Relaxed structures from a DFT study of the As vacancy at the Ga core of the 90° Shockley partial in GaAs (F-43m)

They can include metastable forms and reference structures, such as a clean host or a free molecule. Learned potentials proposed many of the starting structures, and made any amorphous part.

The defect in the dipole's cell (As287Ga288, net moment 1 μB), relaxed in r2SCAN:
575
Lattice="19.6274 -19.6999 0.0151 21.968 19.6999 -0.0305 0 0 16.0337" pbc="T T T"
Ga 22.725 -15.995 0.011
As 15.677 -13.524 0.017
As 22.626 -13.539 0.009
Ga 17.999 -12.705 0.015
Ga 24.911 -12.689 0.005
As 10.974 -10.241 0.035
As 17.965 -10.244 0.017
As 24.882 -10.247 0.005
Ga 13.293 -9.369 0.035
Ga 20.286 -9.435 0.011
As 20.316 -6.977 0.015
As 27.204 -7.008 0.006
As 13.314 -6.871 0.047
Ga 22.635 -6.159 0.009
Ga 29.502 -6.197 0.018
Ga 8.59 -6.11 0.032
Ga 15.677 -6.12 0.027
As 8.499 -3.653 0.038
As 15.793 -3.656 0.039
As 22.747 -3.703 0.012
As 29.547 -3.747 0.01
Ga 3.8 -2.868 0.017
Ga 18.165 -2.864 0.023
Ga 25.066 -2.872 0.001
As 18.496 -0.416 0.016
Ga 1.098 0.417 0.014
Ga 7.843 0.419 0.025
Ga 20.835 0.425 0.004
As 28.158 2.837 -0.008
As 35.444 2.828 0
As 21.151 2.871 -0.003
Ga 23.488 3.703 0.001
Ga 37.751 3.716 -0.013
As 30.599 6.092 0.028
As 16.732 6.214 -0.006
As 23.591 6.161 0.001
Ga 19.027 7.008 -0.006
Ga 25.921 6.978 0.007
Ga 32.932 6.96 0.003
As 19.031 9.449 -0.002
As 25.949 9.44 0.003
Ga 14.43 10.211 0.018
Ga 21.328 10.271 -0.007
Ga 28.275 10.262 0.015
As 21.279 12.724 -0.012
As 28.243 12.728 0.002
Ga 16.684 13.468 -0.015
Ga 23.581 13.545 -0.011
As 23.466 16 -0.023
Ga 18.846 16.801 -0.022
As 3.437 -0.417 0.063
Ga 14.027 0.681 0.088
Ga 30.567 3.593 0.073
As 14.402 12.645 0.057
Ga 31.854 -3.016 0.187
Ga 11.678 0.861 0.595
As 32.401 -0.624 0.659
As 34.696 -0.613 1.725
As 28.739 -0.466 1.947
As 11.007 2.844 1.89
Ga 13.221 3.824 1.916
As 16.982 -16.812 2.01
Ga 19.285 -15.982 2.015
As 19.17 -13.529 2.015
As 26.055 -13.527 1.995
Ga 14.464 -12.737 2.021
Ga 21.476 -12.713 2.011
As 21.439 -10.259 2.012
As 28.316 -10.295 1.995
As 14.458 -10.249 2.023
Ga 30.615 -9.513 1.999
Ga 9.816 -9.37 2.043
Ga 16.794 -9.427 2.024
Ga 23.743 -9.438 2.011
As 30.602 -7.088 2.006
As 16.829 -6.957 2.032
As 23.768 -6.987 2.011
As 9.816 -6.867 2.044
Ga 19.168 -6.155 2.022
Ga 26.076 -6.182 2.005
Ga 12.131 -5.924 2.035
As 5.008 -3.676 2.031
As 19.29 -3.693 2.03
As 26.161 -3.726 2.003
Ga 35.095 -3.028 1.993
Ga 21.631 -2.865 2.015
Ga 28.465 -2.925 2.012
Ga 14.597 -2.81 2.022
As 15.081 -0.37 2.034
As 21.922 -0.414 2.014
Ga 17.448 0.443 2.037
Ga 24.266 0.425 1.977
Ga 39.284 0.435 1.972
As 4.247 2.869 1.999
As 17.73 2.889 1.999
As 24.633 2.87 2.004
Ga 34.146 3.571 2.002
Ga 6.51 3.732 1.973
Ga 20.046 3.705 2.005
Ga 27.01 3.676 2.008
As 27.088 6.146 2.012
As 34.096 6.077 1.997
As 13.274 6.238 1.989
As 20.138 6.16 2.002
Ga 29.44 6.944 2.038
Ga 8.719 6.966 1.958
Ga 15.582 6.99 1.998
Ga 22.449 6.989 2.005
As 15.582 9.422 2.017
As 22.475 9.447 2.002
As 29.465 9.438 2.02
Ga 17.873 10.244 2.003
Ga 24.789 10.271 2.005
As 17.83 12.689 2
As 24.755 12.731 1.998
Ga 20.115 13.525 1.994
Ga 27.071 13.565 2.009
As 20.004 15.977 1.98
Ga 22.281 16.817 1.98
As 21.966 19.275 1.984
Ga 32.886 -6.302 2.103
As 12.132 -3.368 2.054
Ga 7.326 -2.812 2.086
Ga 4.623 0.419 2.054
As 31.7 2.761 2.123
As 32.846 -3.873 2.211
As 7 -0.36 2.158
Ga 31.001 0.382 2.398
As 38.081 -0.428 3.905
Ga 27.642 0.393 3.924
Ga 35.696 0.413 3.852
As 9.876 6.149 3.945
As 20.441 -16.823 4.016
Ga 22.733 -15.995 4.017
As 15.673 -13.536 4.018
As 22.621 -13.546 4.014
Ga 17.996 -12.714 4.017
Ga 24.914 -12.731 4.009
As 10.976 -10.255 4.036
As 17.967 -10.254 4.02
As 24.868 -10.286 4.01
Ga 27.167 -9.497 3.999
Ga 13.293 -9.373 4.015
Ga 20.288 -9.441 4.016
As 27.159 -7.062 4.008
As 20.323 -6.983 4.018
As 13.308 -6.874 4.011
Ga 29.465 -6.337 4.01
Ga 22.64 -6.158 4.013
Ga 15.666 -6.102 4.032
As 29.45 -3.924 3.999
As 36.231 -3.767 4.015
As 22.755 -3.703 4.012
As 15.755 -3.628 4.042
Ga 3.777 -2.881 4.026
Ga 18.143 -2.854 4.029
Ga 25.074 -2.882 4.006
As 3.444 -0.426 4.016
As 25.334 -0.427 3.992
Ga 1.128 0.422 3.995
Ga 20.837 0.427 4.036
As 28.146 2.823 4.033
As 7.615 2.939 3.989
As 21.158 2.874 4.012
As 35.414 2.857 3.987
As 14.334 3.043 3.963
Ga 9.906 3.699 3.992
Ga 23.495 3.706 4.007
Ga 37.749 3.703 3.975
Ga 16.668 3.759 4.005
As 16.708 6.19 4.009
As 23.6 6.167 4.008
Ga 32.937 6.947 4.01
Ga 12.14 7.006 3.999
Ga 19.012 6.988 4.006
Ga 25.931 6.992 4.011
As 12.128 9.431 4.005
As 19.021 9.431 4.005
As 25.968 9.461 4.008
Ga 14.437 10.19 4.03
Ga 21.319 10.259 4.006
Ga 28.298 10.302 4.016
As 21.272 12.711 3.999
As 28.295 12.786 4.01
Ga 16.683 13.483 4.01
Ga 23.571 13.534 3.999
As 23.45 15.987 3.988
Ga 18.846 16.819 3.973
Ga 8.654 -5.987 4.053
As 8.663 -3.482 4.071
As 18.477 -0.404 4.07
Ga 14.396 0.661 4.089
Ga 30.569 3.604 4.121
As 30.596 6.095 4.07
As 14.419 12.616 4.064
Ga 31.662 -3.049 4.216
Ga 11.051 -2.345 4.164
Ga 8.122 0.542 4.202
As 31.145 -0.644 4.726
Ga 10.385 0.036 5.149
As 28.861 -0.623 5.782
As 11.031 2.616 5.844
As 34.79 -0.478 5.899
Ga 39.245 0.422 5.923
As 16.958 -16.82 6.013
Ga 19.27 -15.994 6.018
As 19.159 -13.538 6.023
As 26.058 -13.529 6.015
Ga 14.503 -12.695 6.022
Ga 21.468 -12.723 6.02
As 21.431 -10.267 6.022
As 28.317 -10.293 5.998
As 14.478 -10.224 6.015
Ga 30.609 -9.49 6.026
Ga 9.812 -9.391 6.041
Ga 16.809 -9.417 6.022
Ga 23.734 -9.448 6.011
As 30.6 -7.062 6.036
As 16.846 -6.954 6.019
As 23.756 -6.999 6.018
As 9.816 -6.9 6.045
Ga 19.182 -6.151 6.02
Ga 26.064 -6.212 6.015
Ga 12.158 -6.044 6.036
As 26.129 -3.764 6.018
As 4.973 -3.707 6.032
As 19.308 -3.694 6.016
As 12.19 -3.563 6.041
Ga 28.429 -3.028 5.991
Ga 21.65 -2.866 6.018
Ga 35.074 -2.943 6
Ga 7.272 -2.834 6.027
As 6.785 -0.407 6.048
As 21.971 -0.418 6.02
Ga 4.497 0.416 6.037
Ga 24.302 0.431 6.015
As 4.242 2.875 6.005
As 17.71 2.878 6.019
As 24.625 2.878 6.018
Ga 6.516 3.727 6.009
Ga 13.191 3.723 6.002
Ga 20.034 3.696 6.015
Ga 26.985 3.693 6.012
Ga 34.231 3.688 6.03
As 13.255 6.166 5.994
As 20.132 6.154 6.013
As 27.08 6.156 6.02
As 34.153 6.154 6.012
Ga 8.728 6.963 5.956
Ga 15.558 6.958 6.021
Ga 22.445 6.979 6.012
Ga 29.423 6.971 6.047
As 15.575 9.395 6.03
As 22.47 9.436 6.01
As 29.454 9.449 6.027
Ga 17.869 10.223 6.009
Ga 24.784 10.257 6.012
As 17.836 12.667 6.002
As 24.743 12.715 6.005
Ga 20.113 13.53 6
Ga 27.056 13.54 6.008
As 20.002 15.988 5.982
Ga 22.282 16.827 5.989
As 21.971 19.287 5.96
Ga 32.896 -6.297 6.077
As 32.864 -3.866 6.142
Ga 14.587 -2.817 6.066
Ga 17.329 0.435 6.075
As 31.908 2.817 6.133
As 14.889 -0.344 6.206
Ga 32.553 0.427 6.401
As 10.188 -0.453 7.64
Ga 9.932 3.649 7.838
Ga 27.909 0.406 7.943
Ga 35.922 0.386 7.874
As 9.867 6.114 7.928
As 20.434 -16.822 8.023
Ga 22.726 -15.996 8.02
As 15.676 -13.525 8.031
As 22.626 -13.54 8.021
Ga 17.998 -12.705 8.03
Ga 24.912 -12.69 8.004
As 10.978 -10.25 8.047
As 17.966 -10.243 8.03
As 24.882 -10.246 8.014
Ga 27.189 -9.456 8.002
Ga 13.31 -9.414 8.029
Ga 20.287 -9.432 8.026
As 20.322 -6.973 8.029
As 27.204 -7.006 8.02
As 13.346 -6.942 8.012
Ga 22.643 -6.154 8.025
Ga 29.505 -6.203 8.037
Ga 15.691 -6.136 8.028
As 36.229 -3.795 7.986
As 8.487 -3.68 8.048
As 15.817 -3.674 8.02
As 22.766 -3.694 8.025
As 29.557 -3.748 8.035
Ga 3.794 -2.868 8.041
Ga 18.181 -2.871 8.025
Ga 25.094 -2.871 8.025
Ga 10.811 -2.821 7.983
As 18.528 -0.425 8.019
As 25.508 -0.428 7.954
As 38.223 -0.434 7.959
Ga 1.109 0.419 8.026
Ga 7.909 0.383 8.046
Ga 20.86 0.423 8.009
As 35.443 2.826 8.014
As 7.651 2.858 7.986
As 21.154 2.87 8.02
As 28.191 2.851 7.992
As 14.375 3.016 8.004
Ga 23.489 3.703 8.023
Ga 37.751 3.714 8.002
Ga 16.656 3.767 8.023
As 30.603 6.106 8.043
As 16.72 6.195 8.023
As 23.589 6.159 8.021
Ga 12.13 6.981 7.991
Ga 19.014 7 8.017
Ga 25.92 6.97 8.027
Ga 32.938 6.959 8.019
As 12.128 9.409 8.005
As 19.025 9.443 8.018
As 25.945 9.432 8.021
Ga 14.429 10.194 8.032
Ga 21.322 10.268 8.013
Ga 28.269 10.253 8.034
As 21.276 12.722 8.007
As 28.235 12.715 8.02
Ga 16.684 13.464 7.999
Ga 23.577 13.545 8.009
As 23.461 16 7.999
Ga 18.847 16.801 7.988
Ga 8.58 -6.13 8.051
As 3.454 -0.415 8.071
Ga 30.593 3.619 8.089
As 14.406 12.626 8.063
Ga 31.872 -3.026 8.2
Ga 13.878 0.65 8.289
As 32.437 -0.634 8.658
Ga 11.638 0.585 9.293
As 34.713 -0.621 9.743
As 12.234 -3.595 9.923
As 10.98 2.903 9.895
Ga 8.723 6.963 9.931
As 16.979 -16.809 10.027
Ga 19.284 -15.979 10.03
As 19.169 -13.525 10.032
As 26.052 -13.512 9.994
Ga 14.469 -12.739 10.04
Ga 21.477 -12.71 10.025
As 14.464 -10.256 10.041
As 21.439 -10.255 10.029
As 28.315 -10.295 9.994
Ga 30.608 -9.5 10.017
Ga 16.797 -9.429 10.039
Ga 23.745 -9.434 10.023
As 30.597 -7.076 10.032
As 16.836 -6.959 10.044
As 23.772 -6.981 10.028
As 9.821 -6.904 10.049
Ga 19.175 -6.152 10.036
Ga 26.081 -6.175 10.024
Ga 12.173 -6.07 9.99
As 19.305 -3.691 10.039
As 26.181 -3.717 10.03
Ga 35.109 -3.037 10.004
Ga 21.648 -2.862 10.029
Ga 14.667 -2.816 10.009
As 28.813 -0.461 10.013
As 21.986 -0.414 10.005
Ga 17.497 0.418 10.046
Ga 24.353 0.415 9.978
Ga 39.271 0.436 9.98
As 4.247 2.871 10.006
As 17.729 2.872 10.019
As 24.652 2.866 10.014
Ga 34.149 3.577 10.019
Ga 20.034 3.703 10.024
Ga 27.028 3.658 10.033
Ga 6.503 3.752 9.957
Ga 13.212 3.821 9.977
As 27.094 6.131 10.024
As 34.103 6.079 10.014
As 13.272 6.238 10.011
As 20.136 6.156 10.02
Ga 15.576 6.989 10.025
Ga 22.446 6.987 10.024
As 15.581 9.421 10.037
As 22.473 9.445 10.02
As 29.461 9.426 10.036
Ga 17.87 10.244 10.022
Ga 24.787 10.27 10.023
As 17.827 12.69 10.018
As 24.754 12.731 10.016
Ga 20.111 13.526 10.011
Ga 27.071 13.564 10.025
As 19.997 15.979 9.997
Ga 22.275 16.819 9.999
As 21.958 19.277 9.99
Ga 9.813 -9.395 10.058
Ga 32.893 -6.325 10.104
As 5.014 -3.675 10.051
Ga 28.492 -2.916 10.051
Ga 7.336 -2.809 10.085
As 15.209 -0.402 10.05
Ga 4.632 0.42 10.066
As 31.715 2.781 10.131
Ga 29.441 6.937 10.06
As 32.874 -3.909 10.2
As 7.009 -0.354 10.181
Ga 31.108 0.388 10.41
As 11.767 -0.385 11.619
As 38.08 -0.425 11.923
Ga 35.692 0.411 11.881
Ga 9.861 3.789 11.921
As 20.442 -16.819 12.031
Ga 22.735 -15.991 12.029
As 15.671 -13.531 12.044
As 22.623 -13.541 12.028
Ga 17.995 -12.71 12.037
Ga 24.915 -12.72 12.016
As 24.872 -10.275 12.024
As 17.965 -10.248 12.043
Ga 27.173 -9.49 12.008
Ga 13.3 -9.388 12.042
Ga 20.288 -9.436 12.036
As 27.168 -7.052 12.026
As 20.322 -6.977 12.04
As 13.318 -6.9 12.032
Ga 29.465 -6.288 12.034
Ga 22.641 -6.155 12.034
Ga 15.674 -6.113 12.048
As 29.484 -3.874 12.047
As 36.23 -3.766 12.038
As 22.76 -3.699 12.034
Ga 3.776 -2.879 12.04
Ga 18.16 -2.854 12.041
Ga 25.084 -2.877 12.037
Ga 11.177 -2.765 11.969
As 3.43 -0.424 12.019
As 25.375 -0.428 12.02
Ga 1.115 0.424 12.004
Ga 14.053 0.413 12.024
Ga 20.885 0.42 12.034
Ga 27.711 0.363 12.042
As 14.299 2.878 11.957
As 21.172 2.871 12.018
As 35.41 2.857 12.007
As 7.571 3.006 11.997
Ga 16.595 3.695 12.011
Ga 23.507 3.699 12.02
Ga 37.745 3.705 11.997
As 16.69 6.144 12.023
As 9.856 6.218 11.951
As 23.606 6.163 12.021
Ga 32.938 6.942 12.03
Ga 12.138 7.026 12.008
Ga 18.991 6.968 12.021
Ga 25.936 6.986 12.024
As 12.128 9.449 12.021
As 19.013 9.417 12.021
As 25.971 9.457 12.021
Ga 14.438 10.201 12.048
Ga 21.311 10.253 12.023
Ga 28.302 10.298 12.032
As 21.267 12.708 12.016
As 28.302 12.784 12.023
Ga 16.682 13.487 12.027
Ga 23.568 13.533 12.016
As 23.448 15.987 12.005
Ga 18.843 16.822 11.992
As 10.979 -10.262 12.055
Ga 8.668 -6.006 12.058
As 15.776 -3.646 12.053
As 8.69 -3.495 12.062
As 18.543 -0.412 12.07
As 28.156 2.814 12.058
Ga 30.571 3.595 12.141
As 30.599 6.088 12.088
As 14.417 12.625 12.085
Ga 31.734 -3.033 12.188
Ga 8.015 0.613 12.25
As 31.322 -0.666 12.603
Ga 10.262 0.584 13.235
As 28.917 -0.539 13.945
Ga 39.242 0.422 13.943
As 10.954 2.89 13.911
As 16.959 -16.819 14.033
Ga 19.272 -15.992 14.036
As 19.162 -13.536 14.042
As 26.047 -13.503 14.039
Ga 21.472 -12.721 14.037
As 21.434 -10.265 14.04
As 28.316 -10.275 14.019
Ga 30.61 -9.474 14.041
Ga 16.805 -9.412 14.047
Ga 23.739 -9.445 14.031
As 23.761 -6.994 14.038
Ga 26.07 -6.198 14.034
Ga 19.175 -6.149 14.044
As 26.151 -3.75 14.044
As 4.994 -3.7 14.038
As 19.297 -3.691 14.045
Ga 21.641 -2.867 14.038
Ga 28.435 -2.918 14.02
Ga 35.077 -2.939 14.029
Ga 7.3 -2.814 14.042
As 34.828 -0.475 13.951
As 21.96 -0.418 14.046
Ga 24.29 0.424 14.032
As 4.232 2.879 14.026
As 17.722 2.873 14.014
As 24.629 2.872 14.034
Ga 13.235 3.736 13.952
Ga 20.04 3.694 14.016
Ga 26.991 3.693 14.035
Ga 6.493 3.762 14.027
As 13.261 6.177 13.995
As 20.136 6.152 14.023
As 27.081 6.158 14.036
As 34.15 6.151 14.034
Ga 8.716 6.987 13.975
Ga 15.562 6.969 14.023
Ga 22.449 6.978 14.023
As 15.576 9.406 14.048
As 22.473 9.436 14.024
As 29.457 9.448 14.044
Ga 17.871 10.228 14.024
Ga 24.788 10.259 14.025
As 17.835 12.671 14.02
As 24.749 12.718 14.018
Ga 20.112 13.533 14.016
Ga 27.064 13.546 14.02
As 19.999 15.99 14.002
Ga 22.28 16.828 14.005
As 21.969 19.288 13.976
Ga 14.498 -12.687 14.051
As 14.47 -10.209 14.056
Ga 9.814 -9.39 14.057
As 30.6 -7.048 14.052
As 9.823 -6.897 14.062
As 16.836 -6.948 14.051
Ga 32.896 -6.28 14.1
Ga 12.168 -6.046 14.055
As 12.223 -3.556 14.068
Ga 14.637 -2.803 14.081
As 6.726 -0.401 14.071
As 15.006 -0.354 14.125
Ga 4.448 0.416 14.054
Ga 17.376 0.429 14.056
Ga 34.219 3.681 14.052
Ga 29.425 6.967 14.065
As 32.865 -3.854 14.164
As 31.9 2.799 14.153
Ga 32.57 0.406 14.377
As 10.078 -0.462 15.519
Ga 27.768 0.39 15.919
Ga 35.944 0.394 15.912
Ga 9.886 3.753 15.937
As 20.433 -16.822 16.043
Ga 27.19 -9.457 16.029
As 36.227 -3.793 16.014
Ga 10.828 -2.79 16
As 25.398 -0.428 16.021
As 38.237 -0.434 15.989
As 7.633 2.887 16.007
As 14.417 3.063 15.983
Ga 16.701 3.792 16.015
As 9.857 6.184 15.978
Ga 12.144 6.99 15.998
As 12.134 9.415 16.014
